Relaxed structures from a DFT study of these cases:
- a 2-atom Ni cluster on Mo(110)
- a single Ni adatom on Mo(110)
- a 3-atom Ni cluster on Mo(110)
- a 4-atom Ni cluster on Mo(110)
- a 5-atom Ni cluster on Mo(110)
- a 6-atom Ni cluster on Mo(110)

They can include metastable forms and reference structures, such as a clean host or a free molecule. Learned potentials proposed many of the starting structures, and made any amorphous part.

A slab (Mo96Ni6, net moment 1 μB), relaxed in r2SCAN+rVV10 with the first 48 atoms held:
102
Lattice="10.8887 -7.6995 0 7.2591 10.266 0 0 0 25.2" pbc="T T F"
Mo 7.259 -5.133 2
Mo 9.981 -5.133 2
Mo 3.63 -2.566 2
Mo 6.352 -2.566 2
Mo 9.074 -2.566 2
Mo 11.796 -2.566 2
Mo 0 0 2
Mo 2.722 0 2
Mo 5.444 0 2
Mo 8.166 0 2
Mo 10.889 0 2
Mo 13.611 0 2
Mo 1.815 2.566 2
Mo 4.537 2.566 2
Mo 7.259 2.566 2
Mo 9.981 2.566 2
Mo 12.704 2.566 2
Mo 15.426 2.566 2
Mo 3.63 5.133 2
Mo 6.352 5.133 2
Mo 9.074 5.133 2
Mo 11.796 5.133 2
Mo 5.444 7.7 2
Mo 8.166 7.7 2
Mo 9.074 -6.416 4.223
Mo 5.444 -3.85 4.223
Mo 8.166 -3.85 4.223
Mo 10.889 -3.85 4.223
Mo 1.815 -1.283 4.223
Mo 4.537 -1.283 4.223
Mo 7.259 -1.283 4.223
Mo 9.981 -1.283 4.223
Mo 12.704 -1.283 4.223
Mo 0.907 1.283 4.223
Mo 3.63 1.283 4.223
Mo 6.352 1.283 4.223
Mo 9.074 1.283 4.223
Mo 11.796 1.283 4.223
Mo 14.518 1.283 4.223
Mo 2.722 3.85 4.223
Mo 5.444 3.85 4.223
Mo 8.166 3.85 4.223
Mo 10.889 3.85 4.223
Mo 13.611 3.85 4.223
Mo 4.537 6.416 4.223
Mo 7.259 6.416 4.223
Mo 9.981 6.416 4.223
Mo 6.352 8.983 4.223
Mo 7.267 -5.119 6.448
Mo 9.988 -5.124 6.435
Mo 3.644 -2.559 6.439
Mo 6.36 -2.553 6.439
Mo 9.086 -2.555 6.427
Mo 11.804 -2.572 6.442
Mo 5.44 0.003 6.445
Mo 8.156 0.003 6.445
Mo 10.881 -0.015 6.426
Mo 13.606 -0.014 6.44
Mo 12.693 2.548 6.442
Mo 1.815 2.563 6.449
Mo 4.534 2.566 6.444
Mo 7.248 2.564 6.432
Mo 9.966 2.552 6.435
Mo 2.713 -0.004 6.457
Mo 16.335 0.008 6.476
Mo 15.42 2.567 6.473
Mo 18.134 2.567 6.47
Mo 3.641 5.134 6.452
Mo 6.363 5.141 6.463
Mo 9.084 5.131 6.472
Mo 11.798 5.136 6.469
Mo 8.168 7.7 6.485
Mo 11.786 -6.409 8.591
Mo 8.232 -3.768 8.58
Mo 10.909 -3.85 8.583
Mo 4.54 -1.268 8.58
Mo 7.253 -1.263 8.582
Mo 9.99 -1.29 8.554
Mo 12.708 -1.307 8.588
Mo 11.735 1.194 8.58
Mo 3.628 1.279 8.584
Mo 6.332 1.299 8.578
Mo 9.045 1.278 8.576
Mo 2.731 3.849 8.582
Mo 5.449 3.846 8.59
Mo 8.121 3.818 8.626
Mo 13.585 3.843 8.65
Mo 4.553 6.413 8.592
Mo 7.301 6.398 8.641
Mo 9.071 8.973 8.591
Mo 9.113 -6.342 8.659
Mo 5.495 -3.781 8.656
Mo 14.462 1.214 8.662
Mo 17.155 1.336 8.664
Mo 10.844 3.749 8.655
Mo 10.087 6.454 8.663
Ni 7.251 -5.027 10.34
Ni 12.625 2.487 10.356
Ni 15.135 2.777 10.413
Ni 9.381 4.973 10.359
Ni 11.964 4.966 10.445
Ni 13.565 3.876 11.893

A slab (Mo96Ni6), relaxed in RPBE with the first 48 atoms held:
102
Lattice="10.9981 -7.7769 0 7.3321 10.3691 0 0 0 25.4533" pbc="T T F"
Mo 7.332 -5.185 2.02
Mo 10.081 -5.185 2.02
Mo 3.667 -2.592 2.02
Mo 6.416 -2.592 2.02
Mo 9.165 -2.592 2.02
Mo 11.915 -2.592 2.02
Mo 0 0 2.02
Mo 2.749 0 2.02
Mo 5.499 0 2.02
Mo 8.248 0 2.02
Mo 10.998 0 2.02
Mo 13.748 0 2.02
Mo 1.833 2.592 2.02
Mo 4.583 2.592 2.02
Mo 7.332 2.592 2.02
Mo 10.081 2.592 2.02
Mo 12.832 2.592 2.02
Mo 15.581 2.592 2.02
Mo 3.667 5.185 2.02
Mo 6.416 5.185 2.02
Mo 9.165 5.185 2.02
Mo 11.915 5.185 2.02
Mo 5.499 7.777 2.02
Mo 8.248 7.777 2.02
Mo 9.165 -6.481 4.265
Mo 5.499 -3.889 4.265
Mo 8.248 -3.889 4.265
Mo 10.998 -3.889 4.265
Mo 1.833 -1.296 4.265
Mo 4.583 -1.296 4.265
Mo 7.332 -1.296 4.265
Mo 10.081 -1.296 4.265
Mo 12.832 -1.296 4.265
Mo 0.916 1.296 4.265
Mo 3.667 1.296 4.265
Mo 6.416 1.296 4.265
Mo 9.165 1.296 4.265
Mo 11.915 1.296 4.265
Mo 14.664 1.296 4.265
Mo 2.749 3.889 4.265
Mo 5.499 3.889 4.265
Mo 8.248 3.889 4.265
Mo 10.998 3.889 4.265
Mo 13.748 3.889 4.265
Mo 4.583 6.48 4.265
Mo 7.332 6.48 4.265
Mo 10.081 6.48 4.265
Mo 6.416 9.073 4.265
Mo 10.073 -5.196 6.501
Mo 3.669 -2.589 6.511
Mo 6.424 -2.592 6.522
Mo 9.179 -2.592 6.528
Mo 11.92 -2.588 6.531
Mo 14.677 -2.568 6.498
Mo 2.737 -0.011 6.509
Mo 5.484 -0.008 6.507
Mo 8.247 0.003 6.543
Mo 11 -0.003 6.543
Mo 13.762 0.008 6.507
Mo 1.819 2.574 6.511
Mo 4.569 2.568 6.497
Mo 7.328 2.588 6.53
Mo 10.068 2.592 6.528
Mo 12.823 2.592 6.522
Mo 15.578 2.589 6.51
Mo 18.321 2.583 6.502
Mo 6.43 5.203 6.51
Mo 9.174 5.196 6.5
Mo 11.916 5.185 6.512
Mo 14.662 5.184 6.512
Mo 5.512 7.788 6.509
Mo 8.258 7.786 6.502
Mo 11.878 -6.527 8.707
Mo 10.938 -3.97 8.724
Mo 5.504 -3.892 8.663
Mo 8.254 -3.892 8.67
Mo 13.753 -3.872 8.674
Mo 4.574 -1.305 8.658
Mo 7.345 -1.3 8.669
Mo 10.141 -1.333 8.725
Mo 12.92 -1.221 8.743
Mo 6.324 1.221 8.742
Mo 3.608 1.25 8.744
Mo 9.105 1.334 8.725
Mo 11.9 1.3 8.668
Mo 14.672 1.305 8.658
Mo 5.5 3.872 8.668
Mo 10.993 3.891 8.671
Mo 13.743 3.891 8.663
Mo 16.482 3.888 8.651
Mo 8.31 3.969 8.724
Mo 4.64 6.528 8.743
Mo 7.368 6.525 8.707
Mo 10.096 6.481 8.652
Mo 6.419 9.073 8.653
Mo 9.161 9.072 8.654
Ni 12.074 -2.705 10.46
Ni 1.995 2.623 10.532
Ni 7.155 2.716 10.458
Ni 6.226 5.159 10.534
Ni 4.595 2.707 10.586
Ni 3.629 5.101 10.591

A slab (Mo96Ni6), relaxed in RPBE with the first 48 atoms held:
102
Lattice="10.9981 -7.7769 0 7.3321 10.3691 0 0 0 25.4533" pbc="T T F"
Mo 7.332 -5.185 2.02
Mo 10.081 -5.185 2.02
Mo 3.667 -2.592 2.02
Mo 6.416 -2.592 2.02
Mo 9.165 -2.592 2.02
Mo 11.915 -2.592 2.02
Mo 0 0 2.02
Mo 2.749 0 2.02
Mo 5.499 0 2.02
Mo 8.248 0 2.02
Mo 10.998 0 2.02
Mo 13.748 0 2.02
Mo 1.833 2.592 2.02
Mo 4.583 2.592 2.02
Mo 7.332 2.592 2.02
Mo 10.081 2.592 2.02
Mo 12.832 2.592 2.02
Mo 15.581 2.592 2.02
Mo 3.667 5.185 2.02
Mo 6.416 5.185 2.02
Mo 9.165 5.185 2.02
Mo 11.915 5.185 2.02
Mo 5.499 7.777 2.02
Mo 8.248 7.777 2.02
Mo 9.165 -6.481 4.265
Mo 5.499 -3.889 4.265
Mo 8.248 -3.889 4.265
Mo 10.998 -3.889 4.265
Mo 1.833 -1.296 4.265
Mo 4.583 -1.296 4.265
Mo 7.332 -1.296 4.265
Mo 10.081 -1.296 4.265
Mo 12.832 -1.296 4.265
Mo 0.916 1.296 4.265
Mo 3.667 1.296 4.265
Mo 6.416 1.296 4.265
Mo 9.165 1.296 4.265
Mo 11.915 1.296 4.265
Mo 14.664 1.296 4.265
Mo 2.749 3.889 4.265
Mo 5.499 3.889 4.265
Mo 8.248 3.889 4.265
Mo 10.998 3.889 4.265
Mo 13.748 3.889 4.265
Mo 4.583 6.48 4.265
Mo 7.332 6.48 4.265
Mo 10.081 6.48 4.265
Mo 6.416 9.073 4.265
Mo 7.345 -5.171 6.515
Mo 10.086 -5.168 6.499
Mo 6.426 -2.575 6.508
Mo 9.171 -2.574 6.493
Mo 11.92 -2.6 6.511
Mo 2.747 -0.016 6.528
Mo 5.495 -0.001 6.521
Mo 8.247 0.021 6.49
Mo 10.987 -0.012 6.486
Mo 13.74 -0.016 6.499
Mo 16.488 0.016 6.531
Mo 1.834 2.585 6.518
Mo 4.583 2.588 6.513
Mo 7.332 2.602 6.514
Mo 10.073 2.581 6.501
Mo 12.821 2.576 6.517
Mo 15.579 2.597 6.535
Mo 18.315 2.599 6.537
Mo 3.671 5.183 6.512
Mo 6.422 5.198 6.525
Mo 9.177 5.18 6.534
Mo 11.908 5.162 6.506
Mo 11.001 7.766 6.529
Mo 8.251 7.779 6.55
Mo 10.07 -1.284 8.628
Mo 11.913 -6.476 8.67
Mo 9.207 -6.392 8.747
Mo 5.489 -3.88 8.699
Mo 11.01 -3.884 8.657
Mo 8.316 -3.784 8.693
Mo 4.608 -1.298 8.718
Mo 12.839 -1.322 8.654
Mo 7.343 -1.228 8.698
Mo 11.849 1.209 8.659
Mo 14.607 1.218 8.736
Mo 3.669 1.286 8.659
Mo 6.405 1.308 8.669
Mo 9.148 1.298 8.65
Mo 17.316 1.361 8.747
Mo 10.97 3.826 8.744
Mo 2.771 3.875 8.667
Mo 5.49 3.895 8.657
Mo 8.255 3.886 8.671
Mo 13.75 3.879 8.743
Mo 10.159 6.414 8.742
Mo 4.584 6.479 8.673
Mo 7.329 6.5 8.66
Mo 9.176 9.06 8.66
Ni 7.493 -5.159 10.534
Ni 6.591 -2.757 10.499
Ni 12.766 2.492 10.487
Ni 15.35 2.74 10.541
Ni 12.236 5.014 10.582
Ni 13.783 3.844 12.111
